Relaxed point defects in Ti5TaC6 (C2/m)

Each is one defect in a periodic cell, named by the atoms that it adds and removes. Nearby atoms may have rearranged, and its site needn't be the most stable one. Unless it was free, the lattice is the bulk crystal's, which may come from another functional.

One C vacancy (C47Ta8Ti40), relaxed in r2SCAN:
95
Lattice="3.5553 0 -10.0511 -5.3314 -9.2329 -0.0007 -5.3314 9.2329 -0.0007" pbc="T T T"
Ti -1.777 -3.067 -10.05
Ti -7.104 0 -10.039
Ti -1.777 3.067 -10.05
C -3.549 -6.177 -8.79
C -0.878 -4.613 -8.798
C -3.556 -3.073 -8.803
C -6.227 -1.536 -8.788
C -0.896 -1.543 -8.802
C -3.567 0 -8.782
C 1.798 0 -8.784
C -6.227 1.536 -8.788
C -0.896 1.543 -8.802
C -3.556 3.073 -8.803
C -0.878 4.613 -8.798
C -3.549 6.177 -8.79
Ti -2.707 -7.619 -7.612
Ta -5.245 0 -7.602
Ti -2.707 7.619 -7.612
Ta -2.669 -4.601 -7.541
Ti -5.339 -3.066 -7.533
Ti -0.009 -3.094 -7.542
Ti -2.643 -1.546 -7.537
Ta 0.021 0 -7.531
Ti -2.643 1.546 -7.537
Ti -5.339 3.066 -7.533
Ti -0.009 3.094 -7.542
Ta -2.669 4.601 -7.541
C -1.774 -6.181 -6.279
C -4.449 -4.617 -6.28
C -1.772 -3.068 -6.276
C -4.455 -1.536 -6.277
C 0.911 -1.535 -6.274
C -1.783 0 -6.279
C -4.455 1.536 -6.277
C 0.911 1.535 -6.274
C -1.772 3.068 -6.276
C -4.449 4.617 -6.28
C -1.774 6.181 -6.279
Ti -3.544 -6.181 -5.034
Ti -0.884 -4.6 -5.023
Ti -3.542 -3.084 -5.022
Ti -6.17 -1.629 -4.963
Ti -0.907 -1.556 -5.024
Ti -3.571 0 -5.032
Ti 1.677 0 -4.954
Ti -6.17 1.629 -4.963
Ti -0.907 1.556 -5.024
Ti -3.542 3.084 -5.022
Ti -0.884 4.6 -5.023
Ti -3.544 6.181 -5.034
C -5.337 -6.16 -3.776
C -2.659 -4.614 -3.773
C -5.34 -3.061 -3.787
C -7.996 -1.535 -3.795
C -2.665 -1.545 -3.776
C -5.335 0 -3.791
C 0.02 0 -3.782
C -7.996 1.535 -3.795
C -2.665 1.545 -3.776
C -5.34 3.061 -3.787
C -2.659 4.614 -3.773
C -5.337 6.16 -3.776
Ti -4.449 -7.686 -2.494
Ta -4.439 -4.62 -2.51
Ti -7.113 -3.094 -2.499
Ti -1.776 -3.079 -2.514
Ti -4.437 -1.538 -2.499
Ta -7.112 0 -2.534
Ta -1.787 0 -2.507
Ti -4.437 1.538 -2.499
Ti -7.113 3.094 -2.499
Ti -1.776 3.079 -2.514
Ta -4.439 4.62 -2.51
Ti -4.449 7.686 -2.494
C -6.228 -4.617 -1.254
C -0.884 -1.545 -1.255
C -8.893 0 -1.256
C -3.564 0 -1.251
C -0.884 1.545 -1.255
C -6.228 4.617 -1.254
C -3.55 -6.165 -1.25
C -3.551 -3.07 -1.25
C -6.217 -1.543 -1.247
C -6.217 1.543 -1.247
C -3.551 3.07 -1.25
C -3.55 6.165 -1.25
Ti -5.328 -6.15 -0.015
Ti -2.67 -4.619 -0.003
Ti -7.994 -1.563 -0.023
Ti -2.674 -1.549 -0.014
Ti -5.323 0 -0.007
Ti -2.674 1.549 -0.014
Ti -7.994 1.563 -0.023
Ti -2.67 4.619 -0.003
Ti -5.328 6.15 -0.015
